Relaxed structures: P42/mnm ZnF2(100) on Immm Rb2PtS2(001)

5 cells of ZnF2(100) on 3 of Rb2PtS2(001), with [012] along [110]; the film is strained by +4.2% and +3.9% in the plane and −5.9% along its normal. The learned potential PET-MAD placed the film on the substrate, for up to three pairs of terminations. DFT then relaxed up to 6 Å on each side of the interface, with the rest of the substrate held and the rest of the film rigid, and the same atoms of each slab alone.

The interface (80 F, 15 Pt, 30 Rb, 30 S and 40 Zn atoms), relaxed in r2SCAN+rVV10:
195
Lattice="3.6415 7.2623 0 -7.283 7.2623 0 0 0 56" pbc="T T F"
Rb -1.821 3.635 6.59
Rb 1.82 3.635 6.59
Rb -1.821 10.897 6.59
S -0.005 1.523 8.252
S -3.649 5.741 8.252
S -0.008 5.741 8.252
Pt -5.469 7.263 8.253
Pt -1.827 7.263 8.253
Pt 1.814 7.263 8.253
S -3.646 8.785 8.252
S -0.005 8.785 8.252
S -3.649 13.003 8.252
Rb -1.827 3.631 10.209
Rb 1.814 3.631 10.209
Rb -1.827 10.893 10.209
Rb -7.282 7.261 11.287
Rb -3.64 7.261 11.287
Rb 0.001 7.262 11.287
S -1.821 2.104 13.187
Pt -3.642 3.631 13.187
Pt 0 3.631 13.187
S -1.821 5.158 13.187
S 1.821 5.158 13.187
S -5.462 9.367 13.187
S -1.821 9.367 13.187
Pt -3.642 10.893 13.187
S -1.821 12.42 13.187
Rb 0 0 15.064
Rb -3.642 7.262 15.064
Rb 0 7.262 15.064
Rb -1.821 3.631 16.205
Rb 1.821 3.631 16.205
Rb -1.821 10.893 16.205
S 0 1.527 18.083
S -3.642 5.736 18.083
S 0 5.736 18.083
Pt -5.462 7.262 18.083
Pt -1.821 7.262 18.083
Pt 1.821 7.262 18.083
S -3.642 8.789 18.083
S 0 8.789 18.083
S -3.642 12.998 18.083
Rb -1.821 3.631 19.96
Rb 1.821 3.631 19.96
Rb -1.821 10.893 19.96
Rb 0 0 21.101
Rb -3.642 7.262 21.101
Rb 0 7.262 21.101
S -1.821 2.104 22.979
Pt -3.642 3.631 22.979
Pt 0 3.631 22.979
S -1.821 5.158 22.979
S 1.821 5.158 22.979
S -5.462 9.367 22.979
S -1.821 9.367 22.979
Pt -3.642 10.893 22.979
S -1.821 12.42 22.979
Rb -7.269 7.261 24.835
Rb 0.003 7.262 24.84
Rb -3.636 7.259 24.851
Rb -1.785 3.623 26.006
Rb -1.797 10.892 25.975
Rb -5.438 10.874 26.117
S 0.024 5.771 27.836
Pt 1.859 7.281 27.823
S -3.61 13.017 27.835
S 0.04 1.494 27.871
S -3.592 5.751 27.874
Pt -5.427 7.251 27.872
Pt -1.79 7.276 27.881
S -3.62 8.748 27.867
S 0.045 8.788 27.88
Rb -1.833 10.824 29.593
Rb -1.652 3.659 29.849
Rb 1.831 5.432 30.537
F 0.928 2.412 31.795
F -3.928 4.742 31.887
F -0.935 6.136 31.927
F 1.83 7.827 31.894
F -3.335 10.903 31.852
Zn -2.691 5.993 32.879
Zn -0.543 1.728 32.967
Zn 0.166 7.512 32.968
Zn -4.95 10.422 33.009
Zn -1.999 11.902 33.012
F -4.616 6.253 33.735
F -1.736 7.716 33.687
F 1.196 9.177 33.805
F -3.929 12.041 33.872
F 0.504 3.25 34.01
F -7.109 7.585 34.132
F -4.213 9.028 34.139
F -2.03 4.698 34.206
F 0.888 6.139 34.181
F -1.327 10.498 34.189
Zn -3.101 3.186 35.192
Zn -0.189 4.639 35.227
Zn 2.727 6.101 35.207
Zn -5.274 7.534 35.162
Zn -2.367 8.973 35.159
F -3.41 7.442 36.024
F -0.513 8.884 36.028
F -2.675 13.272 36.042
F -1.271 3.121 36.108
F 1.669 4.598 36.117
F -3.806 4.573 36.424
F -0.888 6.041 36.427
F 2.032 7.497 36.415
F -5.97 8.914 36.425
F -3.068 10.366 36.418
Zn -0.555 1.74 37.368
Zn -2.74 6.097 37.368
Zn 0.174 7.55 37.368
Zn -4.924 10.455 37.368
Zn -2.011 11.907 37.368
F 0.488 3.3 38.259
F -4.61 6.204 38.259
F -1.697 7.657 38.259
F 1.216 9.109 38.259
F -3.882 12.014 38.259
F 0.122 0.397 38.683
F -2.063 4.755 38.683
F 0.851 6.207 38.683
F -4.248 9.112 38.683
F -1.334 10.564 38.683
Zn -3.103 3.192 39.573
Zn -0.19 4.645 39.573
Zn 2.723 6.097 39.573
Zn -5.288 7.55 39.573
Zn -2.375 9.002 39.573
F -1.231 3.083 40.463
F 1.682 4.536 40.463
F -3.416 7.441 40.463
F -0.503 8.893 40.463
F -2.688 13.25 40.463
F -3.779 4.536 40.89
F -0.866 5.988 40.89
F 2.047 7.441 40.89
F -5.964 8.893 40.89
F -3.051 10.346 40.89
Zn -0.555 1.74 41.777
Zn -2.74 6.097 41.777
Zn 0.174 7.55 41.777
Zn -4.924 10.455 41.777
Zn -2.011 11.907 41.777
F 0.488 3.3 42.668
F -4.61 6.204 42.668
F -1.697 7.657 42.668
F 1.216 9.109 42.668
F -3.882 12.014 42.668
F 0.122 0.397 43.092
F -2.063 4.755 43.092
F 0.851 6.207 43.092
F -4.248 9.112 43.092
F -1.334 10.564 43.092
Zn -3.103 3.192 43.982
Zn -0.19 4.645 43.982
Zn 2.723 6.097 43.982
Zn -5.288 7.55 43.982
Zn -2.375 9.002 43.982
F -1.234 3.096 44.876
F 1.679 4.548 44.876
F -3.419 7.453 44.876
F -0.506 8.906 44.876
F -2.691 13.263 44.876
F -3.786 4.543 45.298
F -0.873 5.996 45.298
F 2.041 7.448 45.298
F -5.971 8.901 45.298
F -3.057 10.353 45.298
Zn -0.56 1.741 46.192
Zn -2.745 6.099 46.192
Zn 0.168 7.551 46.192
Zn -4.93 10.456 46.192
Zn -2.016 11.909 46.192
F 0.48 3.299 47.088
F -4.619 6.204 47.088
F -1.705 7.656 47.088
F 1.208 9.108 47.088
F -3.89 12.013 47.088
F 0.09 0.471 47.564
F -2.095 4.828 47.564
F 0.818 6.281 47.564
F -4.28 9.185 47.564
F -1.367 10.638 47.564
Zn -3.085 3.144 48.449
Zn -0.172 4.596 48.449
Zn 2.741 6.049 48.449
Zn -5.27 7.501 48.449
Zn -2.357 8.954 48.449
F -1.39 3.39 49.391
F 1.523 4.842 49.391
F -3.575 7.747 49.391
F -0.661 9.2 49.391
F -2.846 13.557 49.391

The strained slab of P42/mnm ZnF2(100) alone (80 F and 40 Zn atoms), relaxed in r2SCAN+rVV10:
120
Lattice="3.6415 7.2623 0 -7.283 7.2623 0 0 0 30.72" pbc="T T F"
F -3.837 4.894 6.653
F -0.925 6.346 6.654
F 1.989 7.799 6.654
F -6.022 9.251 6.655
F -3.108 10.703 6.654
Zn -0.443 1.713 7.602
Zn -2.629 6.072 7.601
Zn 0.285 7.523 7.601
Zn -4.812 10.428 7.601
Zn -1.899 11.881 7.6
F 0.427 3.372 8.478
F -4.671 6.278 8.477
F -1.758 7.73 8.477
F 1.155 9.182 8.478
F -3.942 12.087 8.477
F 0.138 0.4 8.96
F -2.048 4.759 8.96
F 0.866 6.209 8.96
F -4.233 9.115 8.96
F -1.32 10.568 8.959
Zn -3.092 3.192 9.858
Zn -0.179 4.644 9.858
Zn 2.735 6.096 9.858
Zn -5.276 7.548 9.858
Zn -2.363 9.001 9.858
F -1.228 3.091 10.749
F -3.412 7.448 10.749
F -0.498 8.9 10.748
F -2.684 13.258 10.749
F 1.685 4.544 10.75
F -3.774 4.55 11.155
F -0.861 6.001 11.156
F 2.052 7.453 11.156
F -5.959 8.907 11.155
F -3.046 10.359 11.155
Zn -0.545 1.74 12.052
Zn -2.73 6.097 12.052
Zn 0.184 7.549 12.052
Zn -4.915 10.454 12.052
Zn -2.001 11.907 12.052
F 0.498 3.299 12.943
F -4.601 6.204 12.943
F -1.687 7.656 12.943
F 1.226 9.109 12.943
F -3.872 12.014 12.943
F 0.132 0.397 13.368
F -2.053 4.754 13.368
F 0.86 6.207 13.368
F -4.238 9.111 13.368
F -1.325 10.564 13.368
Zn -3.094 3.192 14.257
Zn -0.18 4.645 14.257
Zn 2.733 6.097 14.257
Zn -5.278 7.55 14.257
Zn -2.365 9.002 14.257
F -1.221 3.083 15.147
F 1.692 4.535 15.147
F -3.406 7.44 15.147
F -0.493 8.893 15.147
F -2.678 13.25 15.147
F -3.769 4.535 15.574
F -0.856 5.988 15.574
F 2.057 7.44 15.574
F -5.954 8.893 15.574
F -3.041 10.345 15.574
Zn -0.545 1.74 16.461
Zn -2.73 6.097 16.461
Zn 0.184 7.549 16.461
Zn -4.915 10.454 16.461
Zn -2.001 11.907 16.461
F 0.498 3.299 17.352
F -4.601 6.204 17.352
F -1.687 7.656 17.352
F 1.226 9.109 17.352
F -3.872 12.014 17.352
F 0.132 0.397 17.777
F -2.053 4.754 17.777
F 0.86 6.207 17.777
F -4.238 9.111 17.777
F -1.325 10.564 17.777
Zn -3.094 3.192 18.666
Zn -0.18 4.645 18.666
Zn 2.733 6.097 18.666
Zn -5.278 7.55 18.666
Zn -2.365 9.002 18.666
F -1.224 3.095 19.56
F 1.689 4.548 19.56
F -3.409 7.453 19.56
F -0.496 8.905 19.56
F -2.681 13.262 19.56
F -3.776 4.543 19.982
F -0.863 5.995 19.982
F 2.05 7.448 19.982
F -5.961 8.9 19.982
F -3.048 10.353 19.982
Zn -0.55 1.741 20.877
Zn -2.735 6.098 20.877
Zn 0.178 7.551 20.877
Zn -4.92 10.456 20.877
Zn -2.007 11.908 20.877
F 0.489 3.298 21.772
F -4.609 6.203 21.772
F -1.696 7.656 21.772
F 1.218 9.108 21.772
F -3.88 12.013 21.772
F 0.1 0.47 22.248
F -2.085 4.828 22.248
F 0.828 6.28 22.248
F -4.27 9.185 22.248
F -1.357 10.638 22.248
Zn -3.076 3.143 23.133
Zn -0.162 4.596 23.133
Zn 2.751 6.048 23.133
Zn -5.261 7.501 23.133
Zn -2.347 8.953 23.133
F -1.38 3.39 24.075
F 1.533 4.842 24.075
F -3.565 7.747 24.075
F -0.652 9.199 24.075
F -2.837 13.557 24.075
